Relaxed structures from a DFT study of gaseous SnH(NMe2); name: (dimethylamido)hydridotin

They can include metastable forms and fragments. An ion may have rearranged or come apart. Learned potentials proposed many of the starting structures.

The neutral form of SnH(NMe2) (2 C, 7 H, 1 N and 1 Sn atoms, singlet), relaxed in ωB97X-D3(BJ):
11
pbc="F F F"
Sn -0.134 -2.338 -0.166
H -0.914 -2.389 1.425
C 0.63 0.387 -1.219
N 0.026 -0.336 -0.116
C -0.411 0.549 0.945
H -0.078 1.101 -1.663
H 0.951 -0.304 -2.003
H 1.509 0.959 -0.889
H 0.432 1.126 1.351
H -1.154 1.27 0.578
H -0.858 -0.025 1.756

The cation of SnH(NMe2) (2 C, 7 H, 1 N and 1 Sn atoms, charge +1, doublet), relaxed in ωB97X-D3(BJ):
11
pbc="F F F"
Sn -0.647 -2.404 -0.199
H -0.076 -2.461 1.457
C 0.645 0.373 -1.211
N -0.077 -0.264 -0.141
C -0.511 0.598 0.927
H -0.038 1.036 -1.761
H 1.056 -0.363 -1.902
H 1.448 0.999 -0.804
H 0.371 0.891 1.515
H -0.963 1.512 0.529
H -1.207 0.084 1.59

The anion of SnH(NMe2) (2 C, 7 H, 1 N and 1 Sn atoms, charge -1, doublet), relaxed in ωB97X-D3(BJ):
11
pbc="F F F"
Sn -0.46 -2.3 -0.316
H -1.012 -2.426 1.391
C 0.681 0.385 -1.175
N 0.281 -0.335 0.001
C -0.343 0.54 0.955
H -0.163 0.893 -1.689
H 1.141 -0.295 -1.901
H 1.423 1.171 -0.94
H 0.342 1.351 1.269
H -1.256 1.037 0.562
H -0.634 -0.021 1.845
